Relaxed surfaces of Co2InP (Pmmn)

Miller indices refer to the conventional cell with roughly a = 3.4 Å, b = 5.2 Å, c = 6.2 Å. A slab's termination, or an adsorbate's site, needn't be the most stable one. Unless it was free, the lattice is the bulk crystal's, which may come from another functional.

A (001) slab (12 Co, 6 In and 6 P atoms), relaxed in PBEsol:
24
Lattice="3.4061 0 0 0 5.2201 0 0 0 31.9347" pbc="T T F"
In 0.852 1.305 7.428
Co 2.555 2.636 8.847
Co 2.555 5.194 8.847
P 0.852 3.915 9.12
P 2.555 1.305 10.538
Co 0.852 0.029 10.88
Co 0.852 2.581 10.88
In 2.555 3.915 12.487
In 0.852 1.305 13.308
Co 2.555 2.644 14.905
Co 2.555 5.186 14.905
P 0.852 3.915 15.322
P 2.555 1.305 16.612
Co 0.852 0.034 17.03
Co 0.852 2.576 17.03
In 2.555 3.915 18.626
In 0.852 1.305 19.447
Co 2.555 2.639 21.055
Co 2.555 5.191 21.055
P 0.852 3.915 21.397
P 2.555 1.305 22.815
Co 0.852 0.026 23.088
Co 0.852 2.584 23.088
In 2.555 3.915 24.507

A (012) slab (16 Co, 8 In and 8 P atoms), relaxed in PBEsol:
32
Lattice="3.4061 0 0 0 12.1107 0 0 0 24.0677" pbc="T T F"
Co 2.555 11.706 7.349
In 0.852 3.764 7.869
Co 0.852 8.418 7.859
P 2.555 9.688 7.996
P 0.852 0.606 8.069
In 2.555 6.462 8.32
Co 2.555 1.892 8.487
Co 0.852 10.669 8.94
Co 2.555 4.208 9.859
Co 0.852 0.87 10.277
In 0.852 8.364 10.439
P 2.555 2.156 10.607
P 0.852 5.111 10.822
In 2.555 11.014 11.004
Co 2.555 6.408 11.098
Co 0.852 3.065 11.569
Co 2.555 8.714 12.499
Co 0.852 5.372 12.97
In 0.852 0.765 13.063
P 2.555 6.668 13.245
P 0.852 9.624 13.461
In 2.555 3.415 13.629
Co 2.555 10.91 13.791
Co 0.852 7.571 14.208
Co 2.555 1.111 15.128
Co 0.852 9.887 15.581
In 0.852 5.318 15.747
P 2.555 11.173 15.998
P 0.852 2.091 16.072
Co 2.555 3.361 16.209
In 2.555 8.015 16.199
Co 0.852 0.073 16.719
